Relaxed point defects in NaGaH2 (P3121)

Each is one defect in a periodic cell, named by the atoms that it adds and removes. Nearby atoms may have rearranged, and its site needn't be the most stable one. Unless it was free, the lattice is the bulk crystal's, which may come from another functional.

One interstitial H atom (Ga18H37Na18, charge +1), loosely relaxed in r2SCAN:
73
Lattice="8.9508 5.1678 0 0 10.3355 0 0 0 10.9758" pbc="T T T"
Na 4.768 8.135 0.028
H 1.05 6.482 0.163
H 7.143 6.528 0.257
H 4.054 11.547 0.298
Ga 8.407 5.624 0.659
Ga 2.484 6.089 0.839
Ga 5.487 11.17 0.956
H 2.911 7.517 1.481
H 5.922 12.604 1.582
Na 5.403 4.808 1.726
Na 2.584 10.362 1.815
Na 8.468 10.445 1.907
H 2.822 2.943 2.01
H 8.571 7.589 1.987
H 5.872 8.044 2.106
H 8.893 13.094 2.151
H 0.125 2.843 2.396
Ga 2.489 4.392 2.68
Ga 8.408 14.541 2.679
Ga 5.47 9.468 2.786
H 6.968 14.228 3.344
H 1.048 4.087 3.359
H 4.011 9.093 3.411
Na 1.883 7.407 3.592
Na 4.685 12.497 3.74
H 5.063 6.2 3.846
H 1.883 1.175 3.858
Na 7.2 7.066 3.86
H 7.979 11.336 3.966
Ga 3.973 5.196 4.525
Ga 0.906 10.376 4.477
Ga 6.961 10.267 4.637
H 1.984 9.308 5.048
H 4.945 4.092 5.205
H 8.006 9.198 5.295
Na 1.457 3.121 5.43
Na 4.631 8.235 5.522
Na 7.846 13.217 5.507
H 1.019 6.483 5.646
H 4.062 11.527 5.762
H 6.942 6.233 5.913
Ga 2.461 6.109 6.31
Ga 8.449 5.909 6.417
Ga 5.496 11.178 6.451
H 2.854 7.56 6.936
H 8.877 7.336 7.05
H 5.892 12.622 7.102
Na 2.517 10.395 7.171
Na 5.474 5.011 7.306
H 2.887 2.979 7.432
Na 8.471 10.455 7.384
H 5.856 8.038 7.536
H 8.908 13.117 7.819
Ga 2.468 4.389 8.123
Ga 5.449 9.436 8.254
Ga 8.512 14.615 8.303
H 1.022 3.995 8.762
H 3.996 9.047 8.869
Na 7.696 7.37 9.046
Na 1.991 7.457 9.074
H 7.104 14.344 9.057
Na 4.617 12.436 9.162
H 2.1 11.518 9.335
H 5.062 6.185 9.372
H 7.966 11.256 9.422
Ga 3.949 5.183 9.988
Ga 1.181 10.38 10
Ga 6.935 10.217 10.11
H 4.887 4.022 10.627
H 2.219 9.361 10.682
Na 1.755 3.167 10.845
H 8.003 9.169 10.779
Na 7.908 12.974 10.89

One interstitial H atom (Ga18H37Na18, charge -1), loosely relaxed in r2SCAN:
73
Lattice="8.9508 5.1678 0 0 10.3355 0 0 0 10.9758" pbc="T T T"
Na 1.985 2.742 0.141
H 6.834 6.336 0.174
H 4.032 11.501 0.224
H 1.118 6.481 0.363
Ga 8.738 6.107 0.897
Ga 5.48 11.189 0.898
Ga 2.541 6.063 1.002
H 8.58 7.707 1.198
H 1.468 1.152 1.503
H 3.045 7.496 1.604
Na 2.621 9.8 1.597
H 5.785 12.593 1.652
Na 8.544 10.464 1.767
Na 5.587 5.311 1.877
H 0 8.178 1.992
H 2.954 3.022 2.152
H 5.968 7.999 2.177
Ga 5.569 9.468 2.735
Ga 8.492 14.747 2.703
Ga 2.481 4.387 2.841
H 7 14.315 3.195
H 1.011 3.971 3.415
Na 7.997 7.498 3.482
H 4.162 9.126 3.49
Na 4.291 12.246 3.591
Na 1.601 7.346 3.793
H 5.003 6.172 3.988
H 2.044 11.399 4.014
H 8.027 11.526 3.952
Ga 0.955 10.346 4.596
Ga 7.019 10.391 4.553
Ga 3.975 5.126 4.677
H 8.088 9.379 5.249
H 5.015 4.025 5.281
H 1.934 9.23 5.263
Na 7.289 13.498 5.307
Na 5.018 8.014 5.486
Na 1.612 2.999 5.596
H 6.998 6.552 5.558
H 1.131 6.395 5.817
H 3.974 11.391 5.756
Ga 8.35 6.068 6.337
Ga 5.449 11.113 6.371
Ga 2.536 6.016 6.522
H 5.765 12.553 7.039
H 8.785 7.453 7.058
H 2.945 7.451 7.188
H 8.62 13.197 7.241
Na 2.565 10.094 7.267
Na 8.466 10.648 7.313
Na 5.467 5.217 7.411
H 2.859 2.883 7.582
H 5.976 7.998 7.732
Ga 8.322 14.583 8.041
Ga 2.404 4.26 8.317
Ga 5.564 9.478 8.27
H 6.889 14.206 8.739
H 0.942 3.855 8.882
H 4.164 9.129 9.023
Na 4.665 12.465 9.083
Na 7.9 7.432 9.237
H 1.996 11.243 9.193
H 4.829 6.153 9.344
Na 1.748 7.325 9.253
H 8.033 11.587 9.44
Ga 0.858 10.268 9.841
Ga 3.904 5.088 10.127
Ga 7.025 10.463 10.055
H 1.834 9.16 10.537
H 4.992 4.044 10.739
H 8.072 9.44 10.714
Na 5.157 7.895 10.938
Na 7.47 13.639 10.946

One interstitial H atom (Ga18H37Na18, atomic moments summing to 0.4 μB), loosely relaxed in r2SCAN:
73
Lattice="8.9508 5.1678 0 0 10.3355 0 0 0 10.9758" pbc="T T T"
H 1.125 6.448 0.105
Na 4.901 8.03 0.103
H 6.869 6.248 0.267
H 4.073 11.564 0.371
Ga 8.363 5.829 0.777
Ga 2.556 6.044 0.778
Ga 5.499 11.181 1.041
H 3.008 7.486 1.365
Na 5.524 4.691 1.696
Na 2.439 10.571 1.73
H 5.916 12.619 1.691
H 8.508 7.902 1.949
Na 8.501 10.687 1.946
H 2.63 2.909 1.982
H 0.049 7.939 2.163
H 5.853 8.067 2.164
H 8.796 8.432 2.502
Ga 2.516 4.393 2.648
Ga 8.536 14.592 2.688
Ga 5.434 9.465 2.858
H 1.095 4.303 3.4
H 7.133 14.232 3.415
Na 2.105 7.533 3.541
H 3.971 9.073 3.475
Na 7.266 7.016 3.673
H 5.158 6.121 3.772
Na 4.495 12.384 3.791
H 2.031 1.194 3.944
H 7.939 11.33 4.029
Ga 4.07 5.118 4.455
Ga 0.992 10.406 4.517
Ga 6.935 10.25 4.69
H 5.058 3.988 5.08
H 2.033 9.383 5.231
H 7.995 9.196 5.336
Na 1.353 3.176 5.382
Na 7.88 13.213 5.402
H 1.169 6.433 5.52
Na 4.808 8.109 5.631
H 6.907 6.281 5.834
H 4.076 11.517 5.848
Ga 2.561 6.012 6.25
Ga 8.409 5.946 6.365
Ga 5.507 11.175 6.526
H 2.987 7.439 6.908
H 8.772 7.338 7.109
Na 5.519 4.744 7.228
Na 2.484 10.579 7.22
H 5.881 12.624 7.164
H 2.793 2.86 7.39
Na 8.505 10.497 7.425
H 0.015 7.909 7.55
H 5.861 8.065 7.666
Ga 2.466 4.299 8.076
Ga 8.54 14.539 8.14
Ga 5.447 9.47 8.353
H 0.997 3.997 8.705
H 7.138 14.164 8.86
Na 2.079 7.513 9.033
H 4.006 9.072 9
Na 7.485 7.146 9.078
H 5.065 6.086 9.219
Na 4.517 12.382 9.265
H 2.009 11.492 9.375
H 7.986 11.303 9.506
Ga 3.973 5.097 9.913
Ga 1.001 10.35 9.962
Ga 6.951 10.259 10.184
H 4.955 3.966 10.544
H 2.048 9.382 10.729
H 7.994 9.189 10.836
Na 7.907 13.193 10.84
Na 1.37 3.196 10.85
